Relaxed structures from a DFT study of the gas-phase abstraction Co(acac)2 + H → Co(CH3C(O)CHC(CH2)O)(acac) + H2; acac: acetylacetonate

They can include metastable forms and fragments. Learned potentials proposed many of the starting structures.

A free molecule (10 C, 1 Co, 13 H and 4 O atoms, quintet), relaxed in ωB97X-D3(BJ):
28
pbc="F F F"
Co -0.094 -0.12 0.116
C -1.099 -3.111 2.842
H -0.622 -3.888 3.442
H -2.182 -2.978 2.886
C -0.325 -2.255 1.989
O -0.962 -1.362 1.313
C 1.081 -2.461 1.961
H 1.475 -3.259 2.591
C 2.012 -1.731 1.194
C 3.479 -2.082 1.279
H 3.678 -2.911 1.97
H 3.84 -2.348 0.273
H 4.04 -1.192 1.602
O 1.726 -0.771 0.409
C -0.976 4.015 0.021
H 0.004 4.387 0.357
H -1.649 4.04 0.892
H -1.369 4.674 -0.765
C -0.824 2.584 -0.438
O -0.369 1.782 0.441
C -1.181 2.244 -1.758
H -1.557 3.046 -2.393
C -1.094 0.959 -2.331
C -1.514 0.764 -3.769
H -2.312 0.007 -3.806
H -1.865 1.692 -4.238
H -0.66 0.365 -4.337
O -0.682 -0.092 -1.742

The reactants' complex (10 C, 1 Co, 15 H and 4 O atoms, quintet), relaxed in ωB97X-D3(BJ):
30
pbc="F F F"
Co 0.194 -0.113 -0.002
C -1.254 3.786 0.758
H -0.331 4.336 0.517
H -2.122 4.343 0.381
H -1.313 3.714 1.855
C -1.158 2.394 0.181
O -0.164 1.709 0.588
C -2.138 1.959 -0.733
H -2.93 2.665 -0.984
C -2.189 0.693 -1.349
C -3.316 0.384 -2.306
H -4.014 1.223 -2.424
H -3.861 -0.5 -1.939
H -2.889 0.12 -3.286
O -1.353 -0.252 -1.178
C 1.307 -3.197 2.668
H 0.424 -3.84 2.527
H 1.158 -2.642 3.608
H 2.206 -3.821 2.75
C 1.381 -2.212 1.526
O 0.357 -1.467 1.39
C 2.534 -2.182 0.717
H 3.33 -2.887 0.961
C 2.751 -1.324 -0.379
C 4.049 -1.42 -1.145
H 3.824 -1.636 -2.201
H 4.721 -2.191 -0.747
H 4.553 -0.441 -1.114
O 1.937 -0.443 -0.808
H -5.694 3.241 0.169
